Relaxed structures: Pnma Ni2Si(101) on P42/mnm NiF2(110)

2 cells of Ni2Si(101) on 3 of NiF2(110), with [010] along [1-11]; the film is strained by −1.0% and −4.3% in the plane and +3.5% along its normal. The learned potential PET-MAD placed the film on the substrate, for up to three pairs of terminations. DFT then relaxed up to 6 Å on each side of the interface, with the rest of the substrate held and the rest of the film rigid, and the same atoms of each slab alone.

The interface (72 F, 84 Ni and 24 Si atoms), relaxed in r2SCAN+rVV10:
180
Lattice="3.0578 6.5315 0 -6.1155 6.5315 0 0 0 46.08" pbc="T T F"
F -0.001 0.001 7.117
F -3.058 6.532 7.117
F -0.001 6.532 7.117
F -1.53 2.036 8.302
F -1.529 4.495 8.298
F 1.528 4.495 8.298
Ni -4.587 6.531 8.256
Ni -1.529 6.531 8.256
Ni 1.528 6.531 8.256
F -4.587 8.567 8.302
F -1.53 8.567 8.302
F -1.529 11.026 8.298
Ni -3.058 3.266 8.508
Ni 0 3.266 8.508
Ni -3.058 9.797 8.508
F -6.115 6.53 9.659
F -3.057 6.53 9.659
F 0.001 6.53 9.659
F -3.058 3.268 10.414
F 0 3.268 10.414
F -3.058 9.799 10.414
Ni -6.115 6.53 11.63
Ni -3.057 6.53 11.63
Ni 0.001 6.53 11.63
Ni -1.529 3.265 11.705
Ni 1.529 3.265 11.705
F -4.586 5.236 11.666
F -1.528 5.236 11.666
F 1.53 5.236 11.666
F -4.586 7.824 11.659
F -1.528 7.824 11.659
F 1.53 7.824 11.659
Ni -1.529 9.796 11.705
F -3.058 3.266 12.949
F 0 3.266 12.949
F -3.058 9.797 12.949
F 0 0 13.638
F -3.058 6.532 13.638
F 0 6.532 13.638
F -1.529 1.977 14.926
Ni -3.058 3.266 14.926
Ni 0 3.266 14.926
F -1.529 4.554 14.926
F 1.529 4.554 14.926
Ni -4.587 6.532 14.926
Ni -1.529 6.532 14.926
Ni 1.529 6.532 14.926
F -4.587 8.509 14.926
F -1.529 8.509 14.926
Ni -3.058 9.797 14.926
F -1.529 11.085 14.926
F 0 0 16.215
F -3.058 6.532 16.215
F 0 6.532 16.215
F -3.058 3.266 16.903
F 0 3.266 16.903
F -3.058 9.797 16.903
Ni 0 0 18.192
Ni -1.529 3.266 18.192
Ni 1.529 3.266 18.192
F -4.587 5.243 18.192
F -1.529 5.243 18.192
F 1.529 5.243 18.192
Ni -3.058 6.532 18.192
Ni 0 6.532 18.192
F -4.587 7.82 18.192
F -1.529 7.82 18.192
F 1.529 7.82 18.192
Ni -1.529 9.797 18.192
F -3.058 3.266 19.48
F 0 3.266 19.48
F -3.058 9.797 19.48
F 0 0 20.169
F -3.058 6.532 20.169
F 0 6.532 20.169
F -1.532 1.977 21.448
Ni -3.055 3.271 21.41
Ni -0.009 3.266 21.439
Ni -3.085 9.795 21.436
F -1.526 4.561 21.45
F 1.511 4.559 21.457
Ni -4.591 6.525 21.501
Ni -1.531 6.536 21.505
Ni 1.52 6.534 21.485
F -4.606 8.499 21.451
F -1.54 8.521 21.48
F -1.546 11.075 21.483
F -3.063 6.519 22.801
F 0.009 6.512 22.819
F 3.027 6.545 22.8
F -2.999 3.266 23.345
F -0.02 3.274 23.418
F -3.16 9.809 23.407
Ni -1.518 9.803 24.487
Ni -1.531 3.275 24.688
Ni 1.444 3.266 24.717
F -4.651 5.249 24.654
F -1.552 7.829 24.729
F -1.544 5.257 24.798
F -4.619 7.832 24.76
F 1.488 7.814 24.848
F 1.508 5.241 24.911
Ni -3.098 6.52 24.928
Ni -0.036 6.537 24.899
Ni 3.03 6.554 24.866
F -3.147 3.396 25.8
F -2.963 9.724 25.889
F -0.067 3.196 26.021
Si -4.043 6.232 27.388
Si -2.634 9.448 27.576
Ni -3.31 3.894 27.717
Ni -1.829 7.199 27.657
Ni 0.534 6.102 27.907
Ni 0.016 0.478 28.047
Ni -0.946 2.867 27.951
Si 0.174 8.233 28.133
Ni 1.507 3.802 28.198
Si -1.386 5.044 28.222
Ni -3.852 8.014 28.743
Ni -2.279 11.323 28.682
Ni -3.144 5.767 29.538
Ni -1.563 9.013 29.546
Si 0.403 2.273 29.614
Si 1.941 5.56 29.58
Ni 1.495 7.71 29.906
Ni -2.412 3.499 30.033
Ni -0.028 4.449 29.976
Ni -0.902 6.749 30.051
Ni -5.347 6.686 30.522
Ni -3.775 9.959 30.54
Si -2.941 7.644 30.791
Si -1.435 10.913 30.768
Si -1.528 5.058 31.531
Si 0.018 8.325 31.515
Ni -0.695 2.754 31.711
Ni 0.853 6.047 31.708
Ni -3.575 5.938 32.219
Ni -2.034 9.206 32.229
Ni -4.505 8.287 32.281
Ni -2.975 11.546 32.29
Si -0.387 0.66 32.49
Si 1.129 3.933 32.468
Ni -2.841 3.659 32.797
Ni -1.311 6.928 32.798
Ni -0.654 4.679 33.655
Ni 0.875 7.945 33.655
Si -3.131 7.692 33.978
Si -1.602 10.958 33.978
Ni 0.073 2.4 34.172
Ni 1.602 5.666 34.172
Ni -5.111 6.597 34.168
Ni -3.582 9.863 34.168
Ni -2.805 5.573 34.647
Ni -1.276 8.839 34.647
Si -1.98 3.284 34.927
Si -0.451 6.549 34.927
Si -0.633 0.737 35.612
Si 0.896 4.003 35.612
Ni -4.381 8.246 35.907
Ni -2.852 11.511 35.907
Ni -3.544 3.944 36.442
Ni -1.166 4.893 36.369
Ni -2.015 7.21 36.442
Ni 0.363 8.159 36.369
Si -3.994 6.11 36.739
Si -2.465 9.375 36.739
Ni -0.464 2.62 36.84
Ni 1.065 5.886 36.84
Ni -5.848 6.884 37.695
Ni -4.319 10.15 37.695
Si -2.189 3.369 38.297
Si -0.66 6.635 38.297
Ni -3.574 7.868 38.262
Ni -2.045 11.134 38.262
Ni -2.58 5.525 38.359
Ni -1.051 8.79 38.359
Ni -0.215 4.457 38.661
Ni 1.314 7.723 38.661
Si 0.492 2.215 38.929
Si 2.021 5.481 38.929

The strained slab of Pnma Ni2Si(101) alone (48 Ni and 24 Si atoms), relaxed in r2SCAN+rVV10:
72
Lattice="3.0578 6.5315 0 -6.1155 6.5315 0 0 0 25.6" pbc="T T F"
Si -4.136 6.199 7.094
Si -2.607 9.464 7.094
Ni -3.445 3.955 7.3
Ni -1.916 7.22 7.3
Ni -1.089 2.888 7.572
Si -1.474 5.043 7.59
Ni 0.441 6.155 7.572
Si 0.054 8.309 7.59
Ni -0.046 0.529 7.696
Ni 1.483 3.794 7.696
Ni -3.897 8.055 8.331
Ni -2.369 11.32 8.33
Si 0.326 2.306 9.17
Si 1.854 5.571 9.17
Ni -3.177 5.781 9.16
Ni -1.648 9.047 9.16
Ni -0.149 4.476 9.447
Ni 1.38 7.742 9.448
Ni -2.501 3.517 9.628
Ni -0.972 6.783 9.628
Ni -5.413 6.715 10.118
Ni -3.884 9.981 10.118
Si -3.016 7.672 10.383
Si -1.488 10.938 10.383
Si -1.579 5.077 11.092
Si -0.05 8.342 11.092
Ni -0.748 2.78 11.258
Ni 0.781 6.045 11.258
Ni -3.639 5.966 11.818
Ni -2.11 9.232 11.818
Ni -4.582 8.309 11.866
Ni -3.053 11.575 11.866
Si -0.473 0.687 12.065
Si 1.056 3.953 12.065
Ni -2.906 3.683 12.369
Ni -1.377 6.949 12.369
Ni -0.732 4.706 13.234
Ni 0.797 7.972 13.234
Si -3.208 7.719 13.556
Si -1.679 10.985 13.556
Ni -5.189 6.624 13.747
Ni -3.66 9.89 13.747
Ni -0.004 2.427 13.751
Ni 1.524 5.693 13.751
Ni -2.882 5.6 14.226
Ni -1.353 8.866 14.226
Si -2.058 3.311 14.506
Si -0.529 6.576 14.506
Si -0.71 0.764 15.191
Si 0.819 4.03 15.191
Ni -4.458 8.273 15.486
Ni -2.929 11.538 15.486
Ni -1.244 4.92 15.948
Ni 0.285 8.186 15.948
Ni -3.622 3.971 16.021
Ni -2.093 7.237 16.021
Si -4.072 6.136 16.318
Si -2.543 9.402 16.318
Ni -0.541 2.647 16.419
Ni 0.988 5.912 16.419
Ni -5.926 6.911 17.274
Ni -4.397 10.177 17.274
Ni -3.651 7.895 17.841
Ni -2.123 11.161 17.841
Si -2.267 3.396 17.876
Ni -2.658 5.552 17.938
Si -0.738 6.662 17.876
Ni -1.129 8.817 17.938
Ni -0.292 4.484 18.24
Ni 1.236 7.75 18.24
Si 0.415 2.242 18.508
Si 1.943 5.507 18.508

The interface (72 F, 84 Ni and 24 Si atoms), relaxed in r2SCAN+rVV10:
180
Lattice="3.0578 6.5315 0 -6.1155 6.5315 0 0 0 44.8" pbc="T T F"
F -0.001 0.001 6.612
F -3.058 6.532 6.612
F -0.001 6.532 6.612
F -1.53 2.036 7.797
F -1.529 4.495 7.793
F 1.528 4.495 7.793
Ni -4.587 6.531 7.751
Ni -1.529 6.531 7.751
Ni 1.528 6.531 7.751
F -4.587 8.567 7.797
F -1.53 8.567 7.797
F -1.529 11.026 7.793
Ni -3.058 3.266 8.003
Ni 0 3.266 8.003
Ni -3.058 9.797 8.003
F -6.115 6.53 9.154
F -3.057 6.53 9.154
F 0.001 6.53 9.154
F -3.058 3.268 9.909
F 0 3.268 9.909
F -3.058 9.799 9.909
Ni -6.115 6.53 11.124
Ni -3.057 6.53 11.124
Ni 0.001 6.53 11.124
Ni -1.529 3.265 11.2
Ni 1.529 3.265 11.2
F -4.586 5.236 11.161
F -1.528 5.236 11.161
F 1.53 5.236 11.161
F -4.586 7.824 11.154
F -1.528 7.824 11.154
F 1.53 7.824 11.154
Ni -1.529 9.796 11.2
F -3.058 3.266 12.444
F 0 3.266 12.444
F -3.058 9.797 12.444
F 0 0 13.133
F -3.058 6.532 13.133
F 0 6.532 13.133
F -1.529 1.977 14.421
Ni -3.058 3.266 14.421
Ni 0 3.266 14.421
F -1.529 4.554 14.421
F 1.529 4.554 14.421
Ni -4.587 6.532 14.421
Ni -1.529 6.532 14.421
Ni 1.529 6.532 14.421
F -4.587 8.509 14.421
F -1.529 8.509 14.421
Ni -3.058 9.797 14.421
F -1.529 11.085 14.421
F 0 0 15.709
F -3.058 6.532 15.709
F 0 6.532 15.709
F -3.058 3.266 16.398
F 0 3.266 16.398
F -3.058 9.797 16.398
Ni 0 0 17.687
Ni -1.529 3.266 17.687
Ni 1.529 3.266 17.687
F -4.587 5.243 17.687
F -1.529 5.243 17.687
F 1.529 5.243 17.687
Ni -3.058 6.532 17.687
Ni 0 6.532 17.687
F -4.587 7.82 17.687
F -1.529 7.82 17.687
F 1.529 7.82 17.687
Ni -1.529 9.797 17.687
F -3.058 3.266 18.975
F 0 3.266 18.975
F -3.058 9.797 18.975
F 0 0 19.664
F -3.058 6.532 19.664
F 0 6.532 19.664
Ni -3.05 3.258 20.926
Ni 0.006 3.269 20.926
F -1.528 4.552 20.945
F 1.542 4.553 20.948
Ni -3.054 9.793 20.941
F -1.516 1.976 20.954
Ni -4.596 6.527 20.976
Ni -1.51 6.526 20.982
Ni 1.533 6.53 21.002
F -4.583 8.506 20.959
F -1.529 8.502 20.957
F -1.525 11.079 20.966
F -3.051 6.507 22.271
F 0.015 6.521 22.305
F -3.052 13.048 22.292
F -3.026 3.257 22.88
F 0.009 3.289 22.887
F -3.057 9.784 22.929
Ni -1.486 9.754 24.13
Ni 1.485 3.247 24.16
Ni -1.491 3.251 24.152
F -4.527 5.202 24.245
Ni -3.032 6.52 24.249
F -4.569 7.784 24.212
F -1.522 5.253 24.297
F -1.508 7.784 24.263
F 1.577 7.788 24.331
F 1.558 5.214 24.353
Ni -6.068 6.485 24.429
Ni 0.036 6.515 24.458
F -3.014 3.259 25.358
F -3.083 9.537 25.435
F -0.013 3.322 25.473
Si -5.482 6.259 26.938
Ni -0.847 6.412 27.054
Ni -2.583 2.958 27.221
Si -3.345 9.315 27.185
Ni 1.459 7.203 27.289
Ni -0.285 4.043 27.469
Ni 0.772 1.816 27.627
Ni 2.132 4.847 27.642
Ni -3.304 7.096 27.775
Ni -1.671 10.746 27.927
Si -1.204 8.339 27.97
Si -2.388 5.005 28.051
Si -1.093 2.358 28.824
Si 0.463 5.771 28.817
Ni 2.841 6.677 29.244
Ni 1.259 3.431 29.36
Ni -1.557 6.634 29.61
Ni -0.067 9.783 29.612
Ni -3.959 5.653 29.7
Ni -2.525 8.93 29.686
Si -4.463 7.806 29.831
Si -2.93 11.101 29.878
Ni -0.866 4.305 30.083
Ni 0.718 7.543 30.245
Ni -0.163 2.043 31.008
Ni 1.368 5.318 31.027
Si -1.103 8.321 31.327
Si -2.597 5.042 31.35
Ni -5.537 6.304 31.628
Ni -3.084 7.223 31.577
Ni -1.537 10.494 31.58
Ni -4.03 9.577 31.663
Ni -2.297 2.921 32.037
Ni -0.766 6.2 32.038
Si 0.003 3.926 32.238
Si 1.597 7.171 32.318
Si -4.641 7.878 33.09
Si -3.113 11.144 33.09
Ni -3.85 5.597 33.338
Ni -2.321 8.862 33.338
Ni -0.617 2.228 33.748
Ni 0.912 5.494 33.748
Ni -1.522 4.555 33.807
Ni 0.007 7.821 33.807
Si -1.973 6.732 34.006
Si -0.445 9.998 34.006
Ni -5.991 6.485 34.335
Ni -4.462 9.751 34.335
Ni -3.748 7.495 35.164
Ni -2.219 10.76 35.164
Si -0.149 3.985 35.567
Si 1.38 7.251 35.567
Ni -2.127 2.89 35.723
Ni -3.025 5.221 35.729
Ni -0.598 6.155 35.723
Ni -1.496 8.487 35.729
Ni 0.247 1.835 36.03
Ni 1.776 5.101 36.03
Si -5.083 6.101 36.482
Si -3.554 9.366 36.482
Si -2.106 6.788 37.363
Si -0.577 10.054 37.363
Ni -1.432 4.557 37.525
Ni 0.097 7.823 37.525
Ni 0.851 3.542 37.797
Ni 2.38 6.808 37.797
Ni -4.393 7.775 37.871
Ni -2.864 11.041 37.871
Si -1.039 2.413 38.014
Si 0.489 5.679 38.014
Ni -3.713 5.521 38.22
Ni -2.184 8.787 38.22

The strained slab of Pnma Ni2Si(101) alone (48 Ni and 24 Si atoms), relaxed in r2SCAN+rVV10:
72
Lattice="3.0578 6.5315 0 -6.1155 6.5315 0 0 0 25.6" pbc="T T F"
Ni -2.509 2.941 7.261
Si -5.446 6.262 7.263
Ni -0.852 6.376 7.252
Si -3.472 9.338 7.436
Ni 1.431 7.264 7.484
Ni 2.058 4.893 7.621
Ni 0.657 1.855 7.654
Ni -0.346 4.072 7.673
Ni -3.339 7.14 7.905
Ni -1.688 10.706 7.915
Si -1.195 8.375 7.952
Si -2.461 4.997 8.06
Si -1.122 2.405 8.985
Si 0.468 5.761 8.981
Ni 1.251 3.444 9.431
Ni 2.795 6.685 9.404
Ni -4.025 5.653 9.735
Ni -1.596 6.625 9.694
Ni -2.54 8.93 9.707
Ni -0.116 9.82 9.702
Si -4.492 7.822 9.927
Si -2.953 11.092 9.943
Ni -0.884 4.315 10.274
Ni 0.679 7.566 10.355
Ni -0.173 2.055 11.136
Ni 1.359 5.32 11.148
Si -2.661 5.067 11.414
Si -1.147 8.338 11.401
Ni -5.555 6.313 11.735
Ni -3.118 7.239 11.658
Ni -4.037 9.579 11.742
Ni -1.584 10.507 11.667
Ni -2.335 2.946 12.134
Ni -0.805 6.215 12.131
Si 0 3.933 12.373
Si 1.565 7.187 12.416
Si -4.674 7.894 13.187
Si -3.145 11.159 13.187
Ni -3.882 5.612 13.435
Ni -2.353 8.878 13.435
Ni -0.649 2.243 13.846
Ni 0.88 5.509 13.846
Ni -1.555 4.571 13.904
Ni -0.026 7.837 13.904
Si -2.006 6.748 14.103
Si -0.477 10.013 14.103
Ni -6.023 6.501 14.432
Ni -4.495 9.767 14.432
Ni -3.781 7.51 15.261
Ni -2.252 10.776 15.261
Si -0.181 4.001 15.664
Si 1.347 7.267 15.664
Ni -2.16 2.905 15.82
Ni -3.057 5.237 15.826
Ni -0.631 6.171 15.82
Ni -1.528 8.502 15.826
Ni 0.215 1.85 16.127
Ni 1.744 5.116 16.127
Si -5.116 6.116 16.579
Si -3.587 9.382 16.579
Si -2.139 6.804 17.46
Si -0.61 10.069 17.46
Ni -1.465 4.572 17.622
Ni 0.064 7.838 17.622
Ni 0.818 3.558 17.894
Ni 2.347 6.823 17.894
Ni -4.426 7.79 17.968
Ni -2.897 11.056 17.968
Si -1.072 2.429 18.112
Si 0.457 5.694 18.112
Ni -3.746 5.536 18.317
Ni -2.217 8.802 18.317

The interface (72 F, 84 Ni and 24 Si atoms), relaxed in r2SCAN+rVV10:
180
Lattice="3.0578 6.5315 0 -6.1155 6.5315 0 0 0 46.08" pbc="T T F"
F -0.001 0.001 6.987
F -3.058 6.532 6.987
F -0.001 6.532 6.987
Ni -4.587 6.531 8.126
Ni -1.529 6.531 8.126
Ni 1.528 6.531 8.126
F -1.53 2.036 8.171
F -1.529 4.495 8.168
F 1.528 4.495 8.168
F -4.587 8.567 8.171
F -1.53 8.567 8.171
F -1.529 11.026 8.168
Ni -3.058 3.266 8.378
Ni 0 3.266 8.378
Ni -3.058 9.797 8.378
F -6.115 6.53 9.528
F -3.057 6.53 9.528
F 0.001 6.53 9.528
F -3.058 3.268 10.284
F 0 3.268 10.284
F -3.058 9.799 10.284
F -4.586 5.236 11.536
F -1.528 5.236 11.536
F 1.53 5.236 11.536
Ni -6.115 6.53 11.499
Ni -3.057 6.53 11.499
Ni 0.001 6.53 11.499
F -4.586 7.824 11.529
F -1.528 7.824 11.529
F 1.53 7.824 11.529
Ni -1.529 3.265 11.574
Ni 1.529 3.265 11.574
Ni -1.529 9.796 11.574
F -3.058 3.266 12.819
F 0 3.266 12.819
F -3.058 9.797 12.819
F 0 0 13.508
F -3.058 6.532 13.508
F 0 6.532 13.508
F -1.529 1.977 14.796
Ni -3.058 3.266 14.796
Ni 0 3.266 14.796
F -1.529 4.554 14.796
F 1.529 4.554 14.796
Ni -4.587 6.532 14.796
Ni -1.529 6.532 14.796
Ni 1.529 6.532 14.796
F -4.587 8.509 14.796
F -1.529 8.509 14.796
Ni -3.058 9.797 14.796
F -1.529 11.085 14.796
F 0 0 16.084
F -3.058 6.532 16.084
F 0 6.532 16.084
F -3.058 3.266 16.773
F 0 3.266 16.773
F -3.058 9.797 16.773
Ni 0 0 18.062
Ni -1.529 3.266 18.062
Ni 1.529 3.266 18.062
F -4.587 5.243 18.062
F -1.529 5.243 18.062
F 1.529 5.243 18.062
Ni -3.058 6.532 18.062
Ni 0 6.532 18.062
F -4.587 7.82 18.062
F -1.529 7.82 18.062
F 1.529 7.82 18.062
Ni -1.529 9.797 18.062
F -3.058 3.266 19.35
F 0 3.266 19.35
F -3.058 9.797 19.35
F 0 0 20.039
F -3.058 6.532 20.039
F 0 6.532 20.039
F -1.537 1.986 21.316
Ni -3.056 3.281 21.313
Ni -0.01 3.276 21.308
F -1.531 4.572 21.308
F 1.52 4.564 21.336
F -4.593 8.52 21.34
F -1.524 8.52 21.332
Ni -3.057 9.809 21.297
F -1.528 11.099 21.329
Ni -4.587 6.542 21.367
Ni -1.526 6.545 21.359
Ni 1.528 6.542 21.371
F 0.003 0.006 22.671
F -3.044 6.544 22.685
F -0.011 6.564 22.69
F -3.041 9.814 23.236
F -3.028 3.293 23.278
F -0.047 3.307 23.269
Ni 1.507 3.321 24.465
Ni -1.509 9.826 24.521
Ni -1.53 3.313 24.6
F -4.561 5.282 24.635
F 1.517 5.312 24.642
F -4.576 7.855 24.636
F 1.567 7.859 24.649
Ni 0.013 0.033 24.749
Ni -3.058 6.568 24.708
Ni 0.028 6.603 24.74
F -1.539 7.84 24.668
F -1.511 5.316 24.765
F -3.115 9.956 25.667
F 0.059 3.317 25.823
F -0.003 9.743 25.794
Si -4.313 5.046 27.545
Ni 2.032 6.313 27.563
Ni -4.61 7.191 27.584
Si -2.588 8.18 27.611
Ni 0.388 3.042 27.702
Ni -3.102 10.376 27.663
Ni -2.33 6 27.939
Si -0.077 7.054 27.985
Ni -0.731 9.417 27.978
Si -1.57 3.824 28.408
Si -0.223 1.291 28.998
Si 1.351 4.646 28.989
Ni -4.029 8.825 29.366
Ni -2.505 12.114 29.387
Ni -0.696 5.497 29.715
Ni -1.645 7.756 29.72
Ni 0.764 8.643 29.726
Ni -3.238 4.534 29.779
Si -2.124 9.936 29.916
Si -3.641 6.703 29.955
Ni -0.009 3.197 30.259
Ni 1.523 6.443 30.365
Ni -5.442 7.459 31.144
Ni -3.905 10.704 31.15
Si -1.805 3.924 31.427
Si -0.292 7.204 31.475
Ni -4.725 5.183 31.74
Ni -2.265 6.094 31.677
Ni -3.185 8.435 31.716
Ni -0.743 9.381 31.669
Ni -1.469 1.817 32.141
Ni 0.057 5.063 32.135
Si 0.868 2.786 32.398
Si 2.411 6.045 32.423
Si -3.842 6.755 33.187
Si -2.313 10.021 33.187
Ni -3.026 4.485 33.451
Ni -1.497 7.751 33.451
Ni 0.2 1.098 33.872
Ni -0.697 3.426 33.912
Ni 1.728 4.364 33.872
Ni 0.832 6.692 33.912
Si -1.152 5.609 34.093
Si 0.377 8.875 34.093
Ni -3.644 8.621 34.473
Ni -2.115 11.886 34.473
Ni -2.948 6.373 35.279
Ni -1.419 9.639 35.279
Si 0.662 2.86 35.681
Si 2.191 6.126 35.681
Ni -2.218 4.09 35.781
Ni -0.689 7.356 35.781
Ni -1.327 1.768 35.856
Ni 0.201 5.034 35.856
Ni -5.07 7.247 36.196
Ni -3.541 10.513 36.196
Si -4.255 4.965 36.643
Si -2.726 8.231 36.643
Si -1.55 5.763 37.224
Si -0.021 9.029 37.224
Ni -0.628 3.437 37.634
Ni 0.901 6.703 37.634
Ni -4.439 8.948 37.926
Ni -2.91 12.214 37.926
Ni -3.577 6.638 38.053
Ni -2.048 9.903 38.053
Si -0.204 1.288 38.237
Si 1.325 4.553 38.237
Ni -2.821 4.354 38.442
Ni -1.292 7.62 38.442
Ni -0.577 5.365 39.128
Ni 0.952 8.631 39.128

The strained slab of Pnma Ni2Si(101) alone (48 Ni and 24 Si atoms), relaxed in r2SCAN+rVV10:
72
Lattice="3.0578 6.5315 0 -6.1155 6.5315 0 0 0 25.6" pbc="T T F"
Si -4.274 5.032 6.938
Si -2.742 8.297 6.939
Ni -4.659 7.189 7.147
Ni -3.131 10.454 7.147
Ni 0.406 3.069 7.169
Ni 1.934 6.334 7.169
Ni -2.365 6.144 7.461
Ni -0.835 9.411 7.461
Si -1.645 3.858 7.6
Si -0.118 7.125 7.598
Si -0.266 1.387 8.484
Si 1.264 4.653 8.485
Ni -4.059 8.891 8.861
Ni -2.53 12.156 8.86
Ni -3.234 4.562 9.197
Ni -0.792 5.488 9.205
Ni -1.706 7.828 9.196
Ni 0.736 8.753 9.206
Si -3.686 6.741 9.417
Si -2.157 10.007 9.417
Ni -0.061 3.234 9.818
Ni 1.468 6.499 9.819
Ni -5.483 7.502 10.626
Ni -3.954 10.768 10.626
Si -1.871 3.986 10.917
Si -0.342 7.252 10.917
Ni -4.76 5.228 11.205
Ni -2.324 6.161 11.152
Ni -3.231 8.493 11.205
Ni -0.795 9.427 11.152
Ni -1.528 1.862 11.623
Ni 0.001 5.128 11.623
Si 0.829 2.837 11.894
Si 2.358 6.102 11.894
Si -3.902 6.816 12.665
Si -2.373 10.081 12.665
Ni -3.086 4.546 12.929
Ni -1.557 7.811 12.929
Ni 0.139 1.159 13.35
Ni -0.757 3.487 13.39
Ni 1.668 4.424 13.35
Ni 0.772 6.753 13.39
Si -1.212 5.67 13.571
Si 0.317 8.936 13.571
Ni -3.704 8.681 13.951
Ni -2.175 11.947 13.951
Ni -3.009 6.434 14.757
Ni -1.48 9.699 14.757
Si 0.601 2.921 15.159
Si 2.13 6.186 15.159
Ni -1.388 1.829 15.334
Ni -2.278 4.151 15.259
Ni 0.141 5.095 15.334
Ni -0.749 7.417 15.259
Ni -5.13 7.308 15.674
Ni -3.602 10.574 15.674
Si -4.316 5.026 16.121
Si -2.787 8.292 16.121
Si -1.61 5.824 16.701
Si -0.082 9.09 16.701
Ni -0.689 3.498 17.112
Ni 0.84 6.763 17.112
Ni -4.499 9.009 17.404
Ni -2.97 12.274 17.404
Ni -3.638 6.698 17.531
Ni -2.109 9.964 17.531
Si -0.264 1.348 17.715
Si 1.265 4.614 17.715
Ni -2.881 4.415 17.92
Ni -1.352 7.681 17.92
Ni -0.637 5.426 18.606
Ni 0.892 8.691 18.606
